Relaxed structures from a DFT study of these cases:
- the Al-S pair (Al on Cu's site and S on Cu's site) in Cu (Fm-3m); 108-site supercell
- Al on Cu's site in Cu (Fm-3m); 108-site supercell
- S on Cu's site in Cu (Fm-3m); 108-site supercell

They can include metastable forms, forms that only their symmetry keeps from distorting, and reference structures, such as a clean host or a free molecule. Many lattices were held, and may come from another functional. Learned potentials proposed many of the starting structures, and made any amorphous part.

A supercell with S in place of Cu (107 Cu and 1 S atoms), relaxed in r2SCAN:
108
Lattice="0 0 10.7158 10.7158 0 0 0 10.7158 0" pbc="T T T"
Cu 0.028 0.001 -0.001
Cu 3.542 0.001 0
Cu 1.786 1.801 0
Cu 0.009 3.582 0
Cu 3.563 3.581 0
Cu 7.144 3.598 -0.001
Cu 1.786 5.359 0
Cu 5.344 5.358 0
Cu 8.944 5.358 0
Cu 0.009 7.136 0
Cu 3.564 7.135 0
Cu 7.144 7.113 0
Cu 1.786 8.916 0
Cu 5.329 8.902 0
Cu 8.958 8.904 0
S 7.129 10.676 0.015
Cu 1.786 0 1.8
Cu 5.331 0.003 1.813
Cu 8.958 0.002 1.813
Cu 0.004 1.791 1.791
Cu 3.567 1.792 1.791
Cu 7.145 1.815 1.811
Cu 1.785 3.577 1.792
Cu 5.353 3.575 1.791
Cu 8.935 3.576 1.791
Cu 0.005 5.357 1.792
Cu 3.566 5.357 1.792
Cu 7.144 5.358 1.8
Cu 1.786 7.138 1.792
Cu 5.352 7.138 1.792
Cu 8.935 7.138 1.791
Cu 0.005 8.925 1.791
Cu 3.567 8.925 1.792
Cu 7.144 8.902 1.815
Cu 0.009 0 3.581
Cu 3.564 0 3.58
Cu 7.144 0.001 3.602
Cu 1.786 1.792 3.578
Cu 5.353 1.792 3.577
Cu 8.935 1.791 3.577
Cu 0.005 3.576 3.577
Cu 3.567 3.576 3.577
Cu 7.144 3.581 3.581
Cu 1.786 5.357 3.579
Cu 5.352 5.357 3.577
Cu 8.936 5.357 3.578
Cu 0.005 7.139 3.577
Cu 3.567 7.138 3.577
Cu 7.144 7.135 3.58
Cu 1.786 8.923 3.577
Cu 5.352 8.925 3.577
Cu 8.936 8.924 3.577
Cu 1.786 0 5.357
Cu 5.344 0 5.358
Cu 8.945 0 5.358
Cu 0.005 1.792 5.358
Cu 3.566 1.792 5.358
Cu 7.144 1.801 5.358
Cu 1.786 3.579 5.358
Cu 5.352 3.577 5.358
Cu 8.936 3.577 5.358
Cu 0.007 5.358 5.358
Cu 3.565 5.357 5.358
Cu 7.144 5.359 5.358
Cu 1.786 7.137 5.358
Cu 5.352 7.138 5.358
Cu 8.936 7.138 5.358
Cu 0.005 8.923 5.358
Cu 3.566 8.923 5.358
Cu 7.144 8.916 5.358
Cu 0.01 0 7.134
Cu 3.563 0 7.135
Cu 7.144 0.001 7.116
Cu 1.786 1.792 7.138
Cu 5.353 1.791 7.14
Cu 8.935 1.791 7.14
Cu 0.005 3.577 7.139
Cu 3.567 3.576 7.139
Cu 7.144 3.582 7.134
Cu 1.786 5.358 7.137
Cu 5.352 5.357 7.139
Cu 8.936 5.358 7.139
Cu 0.005 7.139 7.139
Cu 3.567 7.139 7.139
Cu 7.144 7.136 7.135
Cu 1.786 8.923 7.139
Cu 5.353 8.925 7.139
Cu 8.935 8.924 7.139
Cu 1.786 0 8.915
Cu 5.331 0.002 8.902
Cu 8.958 0.001 8.902
Cu 0.004 1.791 8.925
Cu 3.567 1.791 8.925
Cu 7.145 1.813 8.903
Cu 1.786 3.577 8.924
Cu 5.353 3.576 8.925
Cu 8.935 3.576 8.925
Cu 0.005 5.358 8.924
Cu 3.566 5.357 8.924
Cu 7.144 5.358 8.915
Cu 1.786 7.138 8.924
Cu 5.352 7.138 8.925
Cu 8.935 7.139 8.925
Cu 0.005 8.924 8.925
Cu 3.567 8.924 8.924
Cu 7.144 8.904 8.901
Cu 5.332 1.815 10.715
Cu 8.956 1.813 10.714

A supercell with interstitial S (108 Cu and 1 S atoms), relaxed in r2SCAN:
109
Lattice="0 0 10.7158 10.7158 0 0 0 10.7158 0" pbc="T T T"
Cu 0 1.443 1.786
Cu 3.637 1.723 1.786
Cu 7.079 1.723 1.786
S 0 3.572 1.786
Cu 2.129 3.572 1.786
Cu 5.358 3.572 1.786
Cu 8.587 3.572 1.786
Cu 3.637 5.421 1.786
Cu 7.079 5.421 1.786
Cu 0 5.7 1.786
Cu 1.849 7.209 1.786
Cu 5.358 7.177 1.786
Cu 8.867 7.209 1.786
Cu 0 8.93 1.786
Cu 3.605 8.93 1.786
Cu 7.11 8.93 1.786
Cu 1.849 10.651 1.786
Cu 5.358 10.682 1.786
Cu 8.867 10.651 1.786
Cu 1.813 1.759 3.599
Cu 5.358 1.76 3.598
Cu 8.903 1.759 3.599
Cu 3.637 3.572 3.635
Cu 7.079 3.572 3.635
Cu 1.813 5.385 3.599
Cu 5.358 5.384 3.598
Cu 8.903 5.385 3.599
Cu 0 7.209 3.635
Cu 3.588 7.16 3.591
Cu 7.128 7.16 3.591
Cu 1.812 8.93 3.598
Cu 5.358 8.93 3.591
Cu 8.903 8.93 3.598
Cu 0 10.651 3.635
Cu 3.588 10.7 3.591
Cu 7.128 10.7 3.591
Cu 0 3.572 3.915
Cu 0 1.723 5.423
Cu 3.588 1.767 5.374
Cu 7.128 1.767 5.374
Cu 1.849 3.572 5.423
Cu 5.358 3.572 5.391
Cu 8.867 3.572 5.423
Cu 0 5.421 5.423
Cu 3.588 5.377 5.374
Cu 7.128 5.377 5.374
Cu 1.805 7.16 5.374
Cu 5.358 7.158 5.372
Cu 8.911 7.16 5.374
Cu 0 8.93 5.391
Cu 3.586 8.93 5.372
Cu 7.13 8.93 5.372
Cu 1.805 10.7 5.374
Cu 5.358 10.702 5.372
Cu 8.911 10.7 5.374
Cu 1.812 1.76 7.144
Cu 5.358 1.767 7.144
Cu 8.903 1.76 7.144
Cu 0 3.572 7.144
Cu 3.605 3.572 7.144
Cu 7.11 3.572 7.144
Cu 1.812 5.384 7.144
Cu 5.358 5.377 7.144
Cu 8.903 5.384 7.144
Cu 0 7.177 7.144
Cu 3.586 7.158 7.144
Cu 7.13 7.158 7.144
Cu 1.805 8.93 7.144
Cu 5.358 8.93 7.144
Cu 8.911 8.93 7.144
Cu 0 10.682 7.144
Cu 3.586 10.702 7.144
Cu 7.13 10.702 7.144
Cu 0 1.723 8.865
Cu 3.588 1.767 8.914
Cu 7.128 1.767 8.914
Cu 1.849 3.572 8.865
Cu 5.358 3.572 8.896
Cu 8.867 3.572 8.865
Cu 0 5.421 8.865
Cu 3.588 5.377 8.914
Cu 7.128 5.377 8.914
Cu 1.805 7.16 8.914
Cu 5.358 7.158 8.916
Cu 8.911 7.16 8.914
Cu 0 8.93 8.896
Cu 3.586 8.93 8.916
Cu 7.13 8.93 8.916
Cu 1.805 10.7 8.914
Cu 5.358 10.702 8.916
Cu 8.911 10.7 8.914
Cu 0 3.572 10.373
Cu 1.813 1.759 10.689
Cu 5.358 1.76 10.689
Cu 8.903 1.759 10.689
Cu 3.637 3.572 10.652
Cu 7.079 3.572 10.652
Cu 1.813 5.385 10.689
Cu 5.358 5.384 10.689
Cu 8.903 5.385 10.689
Cu 0 7.209 10.652
Cu 3.588 7.16 10.697
Cu 7.128 7.16 10.697
Cu 1.812 8.93 10.689
Cu 5.358 8.93 10.697
Cu 8.903 8.93 10.689
Cu 0 10.651 10.652
Cu 3.588 10.7 10.697
Cu 7.128 10.7 10.697

A supercell with interstitial S (108 Cu and 1 S atoms), relaxed in r2SCAN:
109
Lattice="0 0 10.7158 10.7158 0 0 0 10.7158 0" pbc="T T T"
S 9.823 2.679 0.893
Cu 3.569 1.777 1.795
Cu 7.102 1.772 1.8
Cu 1.828 3.586 1.8
Cu 5.361 3.581 1.795
Cu 0.014 5.4 1.8
Cu 3.591 5.374 1.801
Cu 7.025 5.477 1.792
Cu 8.921 7.141 1.795
Cu 1.802 7.163 1.801
Cu 5.328 7.174 1.796
Cu 0.009 8.933 1.795
Cu 3.602 8.9 1.796
Cu 7.127 8.91 1.801
Cu 1.905 10.597 1.792
Cu 5.338 10.699 1.801
Cu 8.916 10.674 1.8
Cu 0.293 1.493 2.079
Cu 8.637 3.865 2.079
Cu 5.338 1.771 3.588
Cu 8.916 1.772 3.614
Cu 0.014 3.586 3.614
Cu 3.591 3.587 3.588
Cu 1.791 5.363 3.577
Cu 5.334 5.385 3.599
Cu 3.574 7.146 3.59
Cu 0.015 7.163 3.588
Cu 7.117 7.168 3.599
Cu 1.813 8.906 3.599
Cu 5.356 8.928 3.59
Cu 8.915 8.91 3.588
Cu 3.596 10.689 3.599
Cu 7.139 10.711 3.577
Cu 1.905 1.78 3.691
Cu 7.025 3.578 3.691
Cu 8.924 5.477 3.691
Cu 0.006 10.597 3.691
Cu 0.009 1.777 5.355
Cu 3.602 1.776 5.388
Cu 7.127 1.771 5.377
Cu 1.802 3.587 5.377
Cu 5.328 3.582 5.388
Cu 8.921 3.581 5.355
Cu 0.015 5.374 5.377
Cu 3.574 5.376 5.36
Cu 7.117 5.385 5.382
Cu 1.804 7.146 5.36
Cu 5.348 7.154 5.368
Cu 8.92 7.174 5.388
Cu 0.01 8.9 5.388
Cu 3.582 8.92 5.368
Cu 7.126 8.928 5.36
Cu 1.813 10.689 5.382
Cu 5.356 10.698 5.36
Cu 8.915 10.699 5.377
Cu 1.802 1.771 7.124
Cu 5.328 1.776 7.114
Cu 8.921 1.777 7.147
Cu 0.009 3.581 7.147
Cu 3.602 3.582 7.114
Cu 7.127 3.587 7.124
Cu 1.813 5.385 7.12
Cu 5.356 5.376 7.142
Cu 8.915 5.374 7.124
Cu 7.126 7.146 7.142
Cu 0.01 7.174 7.114
Cu 3.582 7.154 7.134
Cu 1.804 8.928 7.142
Cu 5.348 8.92 7.134
Cu 8.92 8.9 7.114
Cu 0.015 10.699 7.124
Cu 3.574 10.698 7.142
Cu 7.117 10.689 7.12
Cu 7.025 1.78 8.811
Cu 1.905 3.578 8.811
Cu 0.006 5.477 8.811
Cu 8.924 10.597 8.811
Cu 0.014 1.772 8.888
Cu 3.591 1.771 8.913
Cu 5.338 3.587 8.913
Cu 8.916 3.586 8.888
Cu 3.596 5.385 8.903
Cu 7.139 5.363 8.925
Cu 5.356 7.146 8.912
Cu 1.813 7.168 8.903
Cu 8.915 7.163 8.913
Cu 0.015 8.91 8.913
Cu 3.574 8.928 8.912
Cu 7.117 8.906 8.903
Cu 1.791 10.711 8.925
Cu 5.334 10.689 8.903
Cu 8.637 1.493 10.423
Cu 0.293 3.865 10.423
Cu 1.828 1.772 10.702
Cu 5.361 1.777 10.707
Cu 3.569 3.581 10.707
Cu 7.102 3.586 10.702
Cu 5.338 5.374 10.701
Cu 8.916 5.4 10.702
Cu 1.905 5.477 10.71
Cu 0.009 7.141 10.707
Cu 3.602 7.174 10.705
Cu 7.127 7.163 10.701
Cu 1.802 8.91 10.701
Cu 5.328 8.9 10.705
Cu 8.921 8.933 10.707
Cu 7.025 10.597 10.71
Cu 0.014 10.674 10.702
Cu 3.591 10.699 10.701

A supercell with interstitial S (108 Cu and 1 S atoms), relaxed in r2SCAN:
109
Lattice="0 0 10.7158 10.7158 0 0 0 10.7158 0" pbc="T T T"
Cu 0 1.708 1.705
Cu 1.823 3.534 1.742
Cu 8.892 3.534 1.742
Cu 0 5.358 1.655
Cu 3.65 5.358 1.705
Cu 7.066 5.358 1.705
Cu 1.823 7.181 1.742
Cu 8.892 7.181 1.742
Cu 0 9.008 1.705
Cu 1.818 0 1.76
Cu 5.358 0 1.773
Cu 8.897 0 1.76
Cu 3.592 1.766 1.768
Cu 7.123 1.766 1.768
Cu 5.358 3.54 1.76
Cu 5.358 7.176 1.76
Cu 3.592 8.95 1.768
Cu 7.123 8.95 1.768
Cu 0 3.265 3.472
Cu 2.093 5.358 3.472
Cu 8.623 5.358 3.472
Cu 0 7.451 3.472
Cu 0 0 3.562
Cu 3.599 0 3.572
Cu 7.117 0 3.572
Cu 1.84 1.732 3.566
Cu 8.876 1.732 3.566
Cu 5.358 1.759 3.572
Cu 3.625 3.518 3.566
Cu 7.09 3.518 3.566
Cu 5.358 5.358 3.562
Cu 3.625 7.198 3.566
Cu 7.09 7.198 3.566
Cu 1.84 8.983 3.566
Cu 5.358 8.957 3.572
Cu 8.876 8.983 3.566
S 0 5.358 3.91
Cu 1.805 0 5.372
Cu 5.358 0 5.363
Cu 8.911 0 5.372
Cu 0 1.743 5.389
Cu 3.58 1.778 5.366
Cu 7.136 1.778 5.366
Cu 1.792 3.566 5.382
Cu 5.358 3.553 5.372
Cu 8.924 3.566 5.382
Cu 3.615 5.358 5.389
Cu 7.1 5.358 5.389
Cu 1.792 7.15 5.382
Cu 5.358 7.163 5.372
Cu 8.924 7.15 5.382
Cu 3.58 8.938 5.366
Cu 7.136 8.938 5.366
Cu 0 8.973 5.389
Cu 0 5.358 5.986
Cu 3.587 0 7.144
Cu 7.129 0 7.144
Cu 5.358 1.771 7.144
Cu 5.358 8.945 7.144
Cu 0 0 7.167
Cu 1.809 1.764 7.153
Cu 8.907 1.764 7.153
Cu 3.594 3.549 7.153
Cu 7.122 3.549 7.153
Cu 5.358 5.358 7.167
Cu 3.594 7.167 7.153
Cu 7.122 7.167 7.153
Cu 1.809 8.952 7.153
Cu 8.907 8.952 7.153
Cu 0 3.43 7.26
Cu 1.928 5.358 7.26
Cu 8.788 5.358 7.26
Cu 0 7.286 7.26
Cu 1.807 0 8.925
Cu 5.358 0 8.92
Cu 8.909 0 8.925
Cu 3.589 1.769 8.923
Cu 7.126 1.769 8.923
Cu 1.816 3.542 8.949
Cu 8.899 3.542 8.949
Cu 5.358 3.551 8.925
Cu 0 5.358 8.886
Cu 1.816 7.174 8.949
Cu 5.358 7.165 8.925
Cu 8.899 7.174 8.949
Cu 3.589 8.947 8.923
Cu 7.126 8.947 8.923
Cu 0 1.74 8.968
Cu 3.618 5.358 8.968
Cu 7.098 5.358 8.968
Cu 0 8.976 8.968
Cu 0 0 10.688
Cu 3.591 0 10.699
Cu 7.125 0 10.699
Cu 1.811 1.765 10.698
Cu 5.358 1.767 10.699
Cu 8.905 1.765 10.698
Cu 3.593 3.547 10.698
Cu 7.123 3.547 10.698
Cu 0 3.552 10.69
Cu 1.806 5.358 10.69
Cu 5.358 5.358 10.688
Cu 8.91 5.358 10.69
Cu 0 7.164 10.69
Cu 3.593 7.168 10.698
Cu 7.123 7.168 10.698
Cu 5.358 8.949 10.699
Cu 1.811 8.951 10.698
Cu 8.905 8.951 10.698

A supercell with interstitial S (108 Cu and 1 S atoms), relaxed in r2SCAN:
109
Lattice="0 0 10.7158 10.7158 0 0 0 10.7158 0" pbc="T T T"
Cu 10.668 1.377 1.707
Cu 2.195 3.62 1.707
Cu 8.684 3.596 1.739
Cu 10.692 5.603 1.739
Cu 3.639 1.721 1.78
Cu 7.105 1.748 1.783
Cu 5.348 3.576 1.78
Cu 7.097 5.405 1.784
Cu 3.661 5.452 1.783
Cu 1.824 7.183 1.783
Cu 5.373 7.177 1.785
Cu 8.883 7.191 1.784
Cu 3.601 8.92 1.785
Cu 7.111 8.915 1.785
Cu 10.712 8.939 1.78
Cu 1.851 10.648 1.78
Cu 8.836 10.627 1.783
Cu 5.368 10.687 1.785
S 0.114 3.458 1.999
Cu 1.784 1.788 3.574
Cu 5.363 1.766 3.589
Cu 8.913 1.764 3.597
Cu 3.637 3.576 3.628
Cu 7.107 3.573 3.605
Cu 1.808 5.375 3.597
Cu 5.367 5.383 3.596
Cu 8.903 5.385 3.608
Cu -0.001 7.181 3.605
Cu 3.586 7.16 3.588
Cu 7.13 7.158 3.589
Cu 1.805 8.924 3.589
Cu 5.355 8.933 3.583
Cu 8.905 8.921 3.596
Cu 3.579 10.709 3.582
Cu 7.128 10.702 3.588
Cu 10.711 10.651 3.628
Cu 10.669 3.618 4.076
Cu 10.712 1.693 5.443
Cu 3.582 1.771 5.363
Cu 7.123 1.763 5.371
Cu 1.879 3.576 5.443
Cu 5.368 3.572 5.386
Cu 3.593 5.378 5.373
Cu 7.122 5.381 5.377
Cu 1.809 7.164 5.371
Cu 5.356 7.162 5.368
Cu 8.907 7.166 5.377
Cu 0 8.92 5.386
Cu 3.582 8.936 5.364
Cu 7.126 8.932 5.368
Cu 1.801 10.705 5.363
Cu 5.352 10.706 5.364
Cu 8.909 10.695 5.373
Cu 8.809 3.57 5.464
Cu 0.002 5.479 5.464
Cu 5.354 1.77 7.14
Cu 10.712 3.575 7.117
Cu 5.358 5.377 7.143
Cu 3.586 7.163 7.14
Cu 7.125 7.163 7.142
Cu 1.802 8.934 7.14
Cu 5.353 8.935 7.138
Cu 8.911 8.93 7.143
Cu 3.581 10.707 7.136
Cu 7.125 10.701 7.14
Cu 1.808 1.764 7.153
Cu 8.902 1.756 7.157
Cu 3.607 3.573 7.165
Cu 7.106 3.571 7.169
Cu 1.816 5.386 7.157
Cu 8.899 5.389 7.158
Cu 0.001 7.182 7.169
Cu -0.001 10.681 7.165
Cu 3.587 1.766 8.912
Cu 7.126 1.765 8.913
Cu 10.714 1.758 8.897
Cu 1.814 3.574 8.897
Cu 5.374 3.572 8.897
Cu 8.894 3.573 8.89
Cu -0.001 5.393 8.89
Cu 3.593 5.382 8.909
Cu 7.127 5.38 8.913
Cu 1.807 7.162 8.913
Cu 5.357 7.164 8.911
Cu 8.908 7.16 8.913
Cu 0 8.914 8.897
Cu 3.585 8.934 8.912
Cu 7.124 8.931 8.911
Cu 1.806 10.701 8.912
Cu 5.354 10.702 8.912
Cu 8.905 10.695 8.909
Cu 10.696 3.592 10.523
Cu 3.668 3.575 10.613
Cu 10.713 10.62 10.613
Cu 1.813 1.758 10.689
Cu 5.366 1.758 10.69
Cu 8.893 1.75 10.677
Cu 7.091 3.573 10.663
Cu 1.822 5.395 10.677
Cu 5.369 5.39 10.685
Cu 8.895 5.393 10.678
Cu -0.001 7.196 10.663
Cu 3.592 7.166 10.693
Cu 7.127 7.161 10.695
Cu 1.814 8.922 10.69
Cu 5.357 8.931 10.698
Cu 8.898 8.919 10.685
Cu 3.589 10.699 10.697
Cu 7.122 10.696 10.693

A supercell with Al in place of Cu and S in place of Cu (1 Al, 106 Cu and 1 S atoms), relaxed in r2SCAN:
108
Lattice="0 0 10.7158 10.7158 0 0 0 10.7158 0" pbc="T T T"
Cu 0.026 0.03 0
Cu 3.568 0.013 0
Al 7.102 0.042 0
Cu 1.795 1.799 0
Cu 5.325 1.819 0
Cu 8.933 1.809 0
Cu 0.013 3.575 0
Cu 3.563 3.581 0
Cu 7.13 3.576 0
Cu 1.799 5.345 0
Cu 5.345 5.349 0
Cu 8.93 5.317 0
Cu 0.058 7.086 0
Cu 3.569 7.131 0
Cu 7.114 7.118 0
S 9.101 8.759 0
Cu 1.827 8.93 0
Cu 5.335 8.927 0
Cu 1.794 0.005 1.793
Cu 5.342 0.006 1.805
Cu 8.931 0.037 1.823
Cu 0.008 1.793 1.795
Cu 3.571 1.794 1.798
Cu 7.138 1.802 1.805
Cu 1.794 3.57 1.797
Cu 5.35 3.573 1.798
Cu 8.932 3.575 1.802
Cu 0.011 5.344 1.799
Cu 3.574 5.35 1.797
Cu 7.139 5.35 1.793
Cu 1.8 7.133 1.799
Cu 5.351 7.136 1.795
Cu 8.928 7.113 1.82
Cu 0.031 8.932 1.82
Cu 3.569 8.927 1.802
Cu 7.107 8.929 1.823
Cu 0.007 0.006 3.581
Cu 3.567 0.007 3.583
Cu 7.14 0.004 3.587
Cu 1.79 1.79 3.579
Cu 5.35 1.794 3.581
Cu 8.933 1.806 3.592
Cu 0.009 3.571 3.581
Cu 3.57 3.574 3.582
Cu 7.137 3.576 3.583
Cu 1.792 5.352 3.581
Cu 5.354 5.353 3.579
Cu 8.932 5.351 3.582
Cu 0.008 7.136 3.582
Cu 3.573 7.135 3.581
Cu 7.138 7.137 3.581
Cu 1.793 8.928 3.582
Cu 5.338 8.926 3.592
Cu 8.928 8.932 3.601
Cu 1.791 0.007 5.358
Cu 5.349 0.008 5.358
Cu 8.932 0.014 5.358
Cu 0.009 1.791 5.358
Cu 3.569 1.795 5.358
Cu 7.136 1.795 5.358
Cu 1.793 3.572 5.358
Cu 5.349 3.575 5.358
Cu 8.932 3.58 5.358
Cu 0.007 5.351 5.358
Cu 3.572 5.351 5.358
Cu 7.137 5.353 5.358
Cu 1.793 7.136 5.358
Cu 5.353 7.135 5.358
Cu 8.93 7.133 5.358
Cu 0.011 8.93 5.358
Cu 3.563 8.927 5.358
Cu 7.13 8.928 5.358
Cu 0.007 0.006 7.135
Cu 3.567 0.007 7.133
Cu 7.14 0.004 7.129
Cu 1.79 1.79 7.137
Cu 5.35 1.794 7.135
Cu 8.933 1.806 7.124
Cu 0.009 3.571 7.135
Cu 3.57 3.574 7.134
Cu 7.137 3.576 7.133
Cu 1.792 5.352 7.135
Cu 5.354 5.353 7.137
Cu 8.932 5.351 7.133
Cu 0.008 7.136 7.134
Cu 3.573 7.135 7.135
Cu 7.138 7.137 7.135
Cu 1.793 8.928 7.133
Cu 5.338 8.926 7.124
Cu 8.928 8.932 7.114
Cu 1.794 0.005 8.922
Cu 5.342 0.006 8.911
Cu 8.931 0.037 8.892
Cu 0.008 1.793 8.921
Cu 3.571 1.794 8.918
Cu 7.138 1.802 8.911
Cu 1.794 3.57 8.919
Cu 5.35 3.573 8.918
Cu 8.932 3.575 8.914
Cu 0.011 5.344 8.916
Cu 3.574 5.35 8.919
Cu 7.139 5.35 8.922
Cu 1.8 7.133 8.916
Cu 5.351 7.136 8.921
Cu 8.928 7.113 8.896
Cu 0.031 8.932 8.896
Cu 3.569 8.927 8.914
Cu 7.107 8.929 8.892

A supercell with Al in place of Cu and S in place of Cu (1 Al, 106 Cu and 1 S atoms), relaxed in r2SCAN:
108
Lattice="0 0 10.7158 10.7158 0 0 0 10.7158 0" pbc="T T T"
S 3.463 0 0
Al 7.182 0 0
Cu 10.683 0 0
Cu 1.751 1.82 0
Cu 5.379 1.822 0
Cu 8.947 1.81 0
Cu 3.57 3.603 0
Cu 7.157 3.59 0
Cu 10.713 3.588 0
Cu 1.777 5.358 0
Cu 5.367 5.358 0
Cu 8.935 5.358 0
Cu 3.57 7.113 0
Cu 7.157 7.126 0
Cu 10.713 7.128 0
Cu 1.751 8.896 0
Cu 5.379 8.894 0
Cu 8.947 8.906 0
Cu 1.751 0 1.82
Cu 5.379 0 1.822
Cu 8.947 0 1.81
Cu 3.572 1.813 1.813
Cu 7.147 1.8 1.8
Cu 10.713 1.8 1.8
Cu 1.783 3.581 1.795
Cu 5.358 3.58 1.794
Cu 8.932 3.581 1.797
Cu 3.57 5.358 1.801
Cu 7.148 5.358 1.797
Cu 10.712 5.358 1.796
Cu 1.783 7.135 1.795
Cu 5.358 7.135 1.794
Cu 8.932 7.135 1.797
Cu 3.572 8.902 1.813
Cu 7.147 8.915 1.8
Cu 10.713 8.916 1.8
Cu 3.57 0 3.603
Cu 7.157 0 3.59
Cu 10.713 0 3.588
Cu 1.783 1.795 3.581
Cu 5.358 1.794 3.58
Cu 8.932 1.797 3.581
Cu 3.57 3.584 3.584
Cu 7.146 3.58 3.58
Cu 10.713 3.58 3.58
Cu 1.78 5.358 3.58
Cu 5.363 5.358 3.58
Cu 8.931 5.358 3.581
Cu 3.57 7.132 3.584
Cu 7.146 7.136 3.58
Cu 10.713 7.136 3.58
Cu 1.783 8.921 3.581
Cu 5.358 8.922 3.58
Cu 8.932 8.919 3.581
Cu 1.777 0 5.358
Cu 5.367 0 5.358
Cu 8.935 0 5.358
Cu 3.57 1.801 5.358
Cu 7.148 1.797 5.358
Cu 10.712 1.796 5.358
Cu 1.78 3.58 5.358
Cu 5.363 3.58 5.358
Cu 8.931 3.581 5.358
Cu 3.57 5.358 5.358
Cu 7.15 5.358 5.358
Cu 10.71 5.358 5.358
Cu 1.78 7.136 5.358
Cu 5.363 7.136 5.358
Cu 8.931 7.135 5.358
Cu 3.57 8.914 5.358
Cu 7.148 8.919 5.358
Cu 10.712 8.92 5.358
Cu 3.57 0 7.113
Cu 7.157 0 7.126
Cu 10.713 0 7.128
Cu 1.783 1.795 7.135
Cu 5.358 1.794 7.135
Cu 8.932 1.797 7.135
Cu 3.57 3.584 7.132
Cu 7.146 3.58 7.136
Cu 10.713 3.58 7.136
Cu 1.78 5.358 7.136
Cu 5.363 5.358 7.136
Cu 8.931 5.358 7.135
Cu 3.57 7.132 7.132
Cu 7.146 7.136 7.136
Cu 10.713 7.136 7.136
Cu 1.783 8.921 7.135
Cu 5.358 8.922 7.135
Cu 8.932 8.919 7.135
Cu 1.751 0 8.896
Cu 5.379 0 8.894
Cu 8.947 0 8.906
Cu 3.572 1.813 8.902
Cu 7.147 1.8 8.915
Cu 10.713 1.8 8.916
Cu 1.783 3.581 8.921
Cu 5.358 3.58 8.922
Cu 8.932 3.581 8.919
Cu 3.57 5.358 8.914
Cu 7.148 5.358 8.919
Cu 10.712 5.358 8.92
Cu 1.783 7.135 8.921
Cu 5.358 7.135 8.922
Cu 8.932 7.135 8.919
Cu 3.572 8.902 8.902
Cu 7.147 8.915 8.915
Cu 10.713 8.916 8.916

A supercell with Al in place of Cu and S in place of Cu (1 Al, 106 Cu and 1 S atoms), relaxed in r2SCAN:
108
Lattice="0 0 10.7158 10.7158 0 0 0 10.7158 0" pbc="T T T"
Cu 1.796 1.791 0.012
Cu 5.338 1.8 0.011
Cu 8.938 1.794 0.033
Cu 0.01 3.581 0.008
Cu 3.568 3.584 0.005
Cu 7.139 3.583 0.006
Cu 1.791 5.363 0.005
Cu 5.351 5.364 0.004
Cu 8.935 5.368 0.012
Cu 0.012 7.14 0.005
Cu 3.568 7.14 0.006
Cu 7.139 7.139 0.004
Cu 1.792 8.923 0.004
Cu 5.344 8.916 0.002
Cu 8.943 8.91 0.011
Cu 0.011 10.711 0.006
Cu 3.567 10.711 0.004
Al 7.131 10.703 0.008
Cu 0.016 1.789 1.792
Cu 3.568 1.791 1.791
Cu 7.13 1.797 1.8
Cu 1.792 3.582 1.789
Cu 5.349 3.583 1.79
Cu 8.933 3.588 1.792
Cu 0.01 5.364 1.789
Cu 3.57 5.366 1.788
Cu 7.137 5.365 1.79
Cu 1.794 7.142 1.788
Cu 5.348 7.141 1.789
Cu 8.935 7.14 1.791
Cu 0.011 8.921 1.79
Cu 3.569 8.92 1.789
Cu 7.139 8.913 1.797
Cu 1.793 10.709 1.79
Cu 5.341 10.711 1.797
Cu 8.941 10.702 1.8
Cu 8.933 1.789 3.545
Cu 1.795 1.789 3.566
Cu 5.343 1.792 3.567
Cu 0.008 3.58 3.569
Cu 3.569 3.582 3.569
Cu 7.137 3.582 3.572
Cu 1.791 5.363 3.569
Cu 5.352 5.363 3.57
Cu 8.933 5.367 3.566
Cu 0.01 7.141 3.569
Cu 3.57 7.142 3.568
Cu 7.137 7.139 3.572
Cu 1.791 8.924 3.57
Cu 5.349 8.921 3.569
Cu 8.936 8.915 3.567
Cu 0.01 10.709 3.572
Cu 3.567 10.709 3.572
Cu 7.139 10.711 3.573
Cu 0.029 1.786 5.328
Cu 3.567 1.789 5.346
Cu 7.116 1.788 5.33
Cu 8.93 3.601 5.328
Cu 8.932 7.139 5.346
Cu 8.932 10.688 5.33
Cu 1.79 3.579 5.353
Cu 5.35 3.58 5.353
Cu 0.007 5.362 5.353
Cu 3.57 5.363 5.351
Cu 7.139 5.363 5.353
Cu 1.791 7.142 5.351
Cu 5.351 7.141 5.351
Cu 0.008 8.922 5.353
Cu 3.569 8.923 5.351
Cu 7.138 8.921 5.352
Cu 1.791 10.711 5.353
Cu 5.349 10.71 5.352
Cu 1.813 1.788 7.142
Cu 5.326 1.789 7.14
S 8.951 1.807 7.135
Cu 0.027 3.599 7.144
Cu 3.568 3.587 7.141
Cu 7.115 3.601 7.139
Cu 1.793 5.365 7.142
Cu 5.346 5.367 7.14
Cu 8.932 5.385 7.142
Cu 0.015 7.14 7.141
Cu 3.568 7.14 7.139
Cu 7.132 7.137 7.137
Cu 1.795 8.918 7.14
Cu 5.342 8.914 7.139
Cu 8.933 8.898 7.14
Cu 0.029 10.687 7.139
Cu 3.565 10.704 7.137
Cu 7.116 10.688 7.137
Cu 3.568 1.791 8.938
Cu 7.117 1.797 8.946
Cu 1.791 3.58 8.934
Cu 5.35 3.582 8.931
Cu 0.008 5.363 8.934
Cu 3.57 5.363 8.934
Cu 7.14 5.364 8.931
Cu 1.791 7.142 8.934
Cu 5.349 7.14 8.931
Cu 8.935 7.139 8.938
Cu 0.01 8.922 8.931
Cu 3.568 8.921 8.931
Cu 7.139 8.912 8.919
Cu 1.792 10.712 8.931
Cu 5.34 10.71 8.919
Cu 8.941 10.689 8.946
Cu 0.031 1.789 8.96
Cu 8.933 3.603 8.96
